Relaxed structures from a DFT study of Mg on Si's site next to a vacancy of N in Si3N4 (P63/m)

They can include metastable forms, forms that only their symmetry keeps from distorting, and reference structures, such as a clean host or a free molecule. Many lattices were held, and may come from another functional. Learned potentials proposed many of the starting structures, and made any amorphous part.

A supercell with the defect (1 Mg, 47 N and 35 Si atoms, charge +1), relaxed in HSE06:
83
Lattice="3.8027 -6.5865 -5.8122 3.8027 6.5865 -5.8122 7.6055 0 5.8122" pbc="T T T"
N 6.219 -1.992 -9.442
N 6.596 2.187 -9.429
N 10.118 -0.07 -9.258
Si 5.393 -1.548 -7.999
Si 10.025 -1.128 -7.997
Si 7.411 2.687 -7.977
Si 5.098 1.113 -6.576
Si 9.858 1.482 -6.575
N 6.583 2.066 -6.563
Si 7.828 -2.629 -6.542
N 6.229 -1.954 -6.534
N 10.016 -0.225 -6.506
N 5.194 -4.604 -5.081
Si 3.616 -3.919 -5.078
N 3.795 -2.193 -5.058
N 11.415 -2.199 -5.105
N 8.616 -2.123 -5.081
Si 5.393 -1.536 -5.082
Si 13.019 -1.544 -5.091
Si 10.045 -1.158 -5.072
N 5.246 0.212 -5.088
N 12.854 0.187 -5.087
Si 7.333 1.945 -5.088
N 8.991 1.904 -5.084
N 4.771 4.262 -5.082
Mg 6.191 5.543 -5.082
N 11.433 2.171 -3.657
Si 6.031 -5.032 -3.605
N 10.378 -4.395 -3.637
N 7.614 -4.331 -3.638
Si 7.818 -2.633 -3.642
N 6.22 -1.949 -3.615
N 10.017 -0.212 -3.621
Si 5.094 1.12 -3.607
Si 12.824 1.126 -3.64
Si 9.86 1.494 -3.603
N 6.58 2.075 -3.617
N 3.763 2.164 -3.587
Si 4.007 3.891 -3.646
N 7.609 4.383 -2.32
Si 11.187 -3.895 -2.182
N 8.646 -2.175 -2.19
N 11.401 -2.19 -2.165
Si 5.379 -1.515 -2.162
Si 10.042 -1.153 -2.176
Si 2.419 -1.114 -2.176
N 5.213 0.199 -2.16
N 12.799 0.177 -2.198
N 8.983 1.968 -2.196
Si 7.407 2.676 -2.193
N 4.831 4.41 -2.187
Si 9.191 5.078 -2.188
N 5.202 -4.534 -2.143
N 3.797 -2.192 -2.051
N 2.494 -0.072 -0.904
Si 7.885 -2.736 -0.762
Si 5.149 1.209 -0.757
Si 2.22 1.558 -0.759
N 11.372 2.166 -0.775
N 10.013 4.591 -0.755
Si 9.027 -5.455 -0.717
N 7.63 -4.423 -0.724
N 10.383 -4.384 -0.716
N 6.31 -1.945 -0.739
N 9.994 -0.21 -0.731
Si 9.79 1.511 -0.725
N 6.588 2.186 -0.747
N 3.811 2.256 -0.7
Si 11.614 3.889 -0.701
N 8.584 -2.148 0.721
Si 6.08 -1.202 0.729
Si 10.026 -1.151 0.715
N 5.269 0.242 0.729
N 8.956 1.951 0.721
Si 7.387 2.68 0.721
N 9.982 -0.22 2.142
Si 7.896 -2.729 2.219
N 6.314 -1.946 2.195
Si 5.154 1.207 2.219
Si 9.78 1.507 2.19
N 5.253 0.212 3.632
N 8.962 2.031 3.616
N 8.665 -2.217 3.655

A supercell with the defect (1 Mg, 47 N and 35 Si atoms, charge +1), relaxed in PBEsol:
83
Lattice="3.8027 -6.5865 -5.8122 3.8027 6.5865 -5.8122 7.6055 0 5.8122" pbc="T T T"
N 6.237 -2 -9.445
N 6.571 2.199 -9.433
N 10.131 -0.074 -9.283
Si 5.402 -1.563 -8.002
Si 10.029 -1.114 -8
Si 7.392 2.691 -7.981
Si 5.084 1.104 -6.582
Si 9.845 1.498 -6.579
N 6.566 2.063 -6.575
Si 7.839 -2.634 -6.542
N 6.234 -1.964 -6.534
N 10.016 -0.209 -6.509
N 5.177 -4.583 -5.082
Si 3.595 -3.909 -5.079
N 3.781 -2.182 -5.056
N 11.413 -2.198 -5.106
N 8.625 -2.118 -5.083
Si 13.025 -1.558 -5.09
Si 5.394 -1.548 -5.083
Si 10.05 -1.144 -5.073
N 5.261 0.208 -5.089
N 12.851 0.174 -5.088
Si 7.308 1.917 -5.089
N 8.978 1.927 -5.088
N 4.835 4.279 -5.079
Mg 6.372 5.461 -5.081
N 11.432 2.171 -3.663
Si 4.039 3.902 -3.652
Si 6.017 -5.032 -3.617
N 10.359 -4.403 -3.635
N 7.608 -4.336 -3.643
Si 7.829 -2.637 -3.647
N 6.223 -1.962 -3.617
N 10.016 -0.193 -3.623
Si 5.081 1.112 -3.603
Si 12.812 1.115 -3.643
Si 9.847 1.515 -3.608
N 6.562 2.076 -3.608
N 3.763 2.177 -3.589
N 7.604 4.386 -2.32
N 5.189 -4.527 -2.154
Si 11.166 -3.893 -2.182
N 8.662 -2.17 -2.197
N 11.402 -2.188 -2.169
Si 5.382 -1.532 -2.163
Si 2.426 -1.095 -2.168
Si 10.052 -1.136 -2.179
N 5.207 0.183 -2.161
N 12.789 0.163 -2.203
N 8.973 1.988 -2.197
Si 7.387 2.68 -2.188
N 4.845 4.41 -2.184
Si 9.196 5.059 -2.182
N 3.792 -2.189 -2.04
N 2.503 -0.072 -0.875
Si 7.896 -2.741 -0.775
N 6.315 -1.967 -0.751
Si 5.132 1.187 -0.752
N 11.375 2.181 -0.773
Si 9.016 -5.468 -0.718
N 7.627 -4.424 -0.725
N 10.354 -4.367 -0.714
N 10.001 -0.186 -0.733
Si 9.785 1.538 -0.726
Si 2.206 1.561 -0.748
N 6.57 2.177 -0.743
N 3.804 2.251 -0.694
Si 11.646 3.904 -0.689
N 10.029 4.58 -0.747
N 8.547 -2.095 0.721
Si 6.17 -1.203 0.73
Si 10.022 -1.123 0.716
N 5.265 0.208 0.73
N 8.945 1.963 0.723
Si 7.366 2.681 0.724
N 9.99 -0.197 2.15
Si 7.904 -2.731 2.232
N 6.317 -1.969 2.209
Si 5.138 1.183 2.217
Si 9.774 1.531 2.194
N 5.256 0.196 3.635
N 8.949 2.036 3.623
N 8.683 -2.211 3.658

A supercell with the defect (1 Mg, 47 N and 35 Si atoms, charge +1), relaxed in RPBE:
83
Lattice="3.8027 -6.5865 -5.8122 3.8027 6.5865 -5.8122 7.6055 0 5.8122" pbc="T T T"
N 6.239 -1.993 -9.446
N 6.575 2.2 -9.432
N 10.127 -0.085 -9.294
Si 5.403 -1.558 -8.003
Si 10.024 -1.113 -8.004
Si 7.396 2.69 -7.98
Si 5.088 1.109 -6.581
Si 9.845 1.497 -6.579
N 6.569 2.068 -6.572
Si 7.834 -2.635 -6.543
N 6.232 -1.961 -6.534
N 10.012 -0.21 -6.511
N 5.175 -4.59 -5.082
Si 3.598 -3.91 -5.079
N 3.776 -2.181 -5.054
N 11.413 -2.197 -5.109
N 8.619 -2.116 -5.084
Si 13.025 -1.553 -5.09
Si 5.391 -1.546 -5.083
Si 10.046 -1.146 -5.075
N 5.266 0.21 -5.089
N 12.857 0.179 -5.088
Si 7.311 1.911 -5.089
N 8.979 1.936 -5.089
N 4.845 4.287 -5.079
Mg 6.425 5.428 -5.082
N 11.433 2.172 -3.663
Si 4.042 3.909 -3.657
Si 6.016 -5.044 -3.62
N 10.363 -4.405 -3.636
N 7.607 -4.34 -3.644
Si 7.823 -2.639 -3.648
N 6.219 -1.96 -3.617
N 10.011 -0.194 -3.625
Si 5.084 1.116 -3.604
Si 12.817 1.119 -3.643
Si 9.848 1.515 -3.608
N 6.565 2.081 -3.61
N 3.765 2.181 -3.591
N 7.603 4.386 -2.33
N 5.188 -4.537 -2.156
Si 11.17 -3.894 -2.183
N 8.655 -2.166 -2.199
N 11.402 -2.187 -2.172
Si 5.379 -1.529 -2.161
Si 2.422 -1.095 -2.163
Si 10.049 -1.137 -2.18
N 5.213 0.186 -2.162
N 12.796 0.168 -2.202
N 8.974 1.984 -2.196
Si 7.39 2.679 -2.189
N 4.839 4.416 -2.184
Si 9.195 5.061 -2.182
N 3.79 -2.19 -2.027
N 2.498 -0.083 -0.863
Si 7.888 -2.738 -0.778
N 6.307 -1.97 -0.75
Si 5.135 1.187 -0.751
N 11.376 2.184 -0.77
Si 9.019 -5.465 -0.718
N 7.628 -4.423 -0.724
N 10.357 -4.366 -0.714
N 9.997 -0.188 -0.733
Si 2.205 1.55 -0.745
Si 9.787 1.538 -0.725
N 3.803 2.248 -0.694
N 6.574 2.175 -0.743
Si 11.648 3.911 -0.684
N 10.03 4.585 -0.746
N 8.529 -2.077 0.721
Si 6.194 -1.198 0.73
Si 10.018 -1.121 0.718
N 5.265 0.2 0.73
N 8.945 1.959 0.724
Si 7.369 2.681 0.723
Si 7.896 -2.729 2.236
N 6.308 -1.972 2.208
N 9.988 -0.198 2.153
Si 5.141 1.183 2.215
Si 9.776 1.53 2.195
N 5.262 0.198 3.635
N 8.948 2.027 3.625
N 8.677 -2.205 3.658

A supercell with the defect (1 Mg, 47 N and 35 Si atoms, charge +1), relaxed in r2SCAN:
83
Lattice="3.8027 -6.5865 -5.8122 3.8027 6.5865 -5.8122 7.6055 0 5.8122" pbc="T T T"
N 6.223 -1.991 -9.444
N 6.596 2.189 -9.427
N 10.111 -0.079 -9.27
Si 5.395 -1.549 -8
Si 10.022 -1.126 -7.999
Si 7.412 2.686 -7.977
Si 5.096 1.11 -6.576
Si 9.861 1.486 -6.576
N 6.584 2.062 -6.565
Si 7.825 -2.631 -6.545
N 6.229 -1.954 -6.534
N 10.014 -0.221 -6.507
N 5.191 -4.599 -5.08
Si 3.614 -3.917 -5.077
N 3.794 -2.191 -5.057
N 11.412 -2.198 -5.106
N 8.614 -2.124 -5.083
Si 5.392 -1.536 -5.082
Si 13.017 -1.543 -5.091
Si 10.04 -1.157 -5.072
N 5.237 0.209 -5.088
N 12.854 0.187 -5.087
N 8.997 1.921 -5.085
Si 7.338 1.951 -5.09
N 4.791 4.267 -5.083
Mg 6.256 5.506 -5.084
N 11.435 2.171 -3.657
Si 4.014 3.898 -3.651
Si 6.026 -5.04 -3.61
N 10.375 -4.398 -3.636
N 7.61 -4.335 -3.639
Si 7.815 -2.637 -3.645
N 6.219 -1.95 -3.614
N 10.012 -0.208 -3.621
Si 5.093 1.122 -3.609
Si 12.826 1.126 -3.64
Si 9.86 1.498 -3.603
N 6.582 2.074 -3.617
N 3.765 2.17 -3.591
N 7.609 4.385 -2.32
Si 11.185 -3.896 -2.182
N 8.647 -2.175 -2.194
N 11.401 -2.189 -2.168
Si 5.38 -1.515 -2.162
Si 10.041 -1.15 -2.176
Si 2.417 -1.113 -2.173
N 5.209 0.198 -2.162
N 12.798 0.176 -2.2
N 8.985 1.973 -2.195
Si 7.408 2.676 -2.192
N 4.832 4.409 -2.187
Si 9.193 5.078 -2.186
N 5.203 -4.534 -2.145
N 3.797 -2.193 -2.044
N 2.486 -0.079 -0.894
Si 7.888 -2.733 -0.764
Si 5.145 1.206 -0.758
Si 2.213 1.552 -0.754
N 11.374 2.17 -0.772
N 10.017 4.591 -0.751
Si 9.028 -5.454 -0.715
N 7.632 -4.42 -0.726
N 10.381 -4.382 -0.714
N 6.313 -1.945 -0.741
N 9.993 -0.206 -0.731
Si 9.791 1.517 -0.723
N 6.586 2.182 -0.747
N 3.806 2.252 -0.702
Si 11.622 3.894 -0.698
N 8.586 -2.146 0.72
Si 6.09 -1.2 0.73
Si 10.027 -1.145 0.717
N 5.256 0.235 0.73
N 8.955 1.954 0.723
Si 7.383 2.68 0.722
N 9.982 -0.216 2.146
Si 7.897 -2.729 2.219
N 6.316 -1.947 2.198
Si 5.151 1.205 2.22
Si 9.782 1.512 2.192
N 5.253 0.212 3.634
N 8.961 2.031 3.617
N 8.667 -2.218 3.653
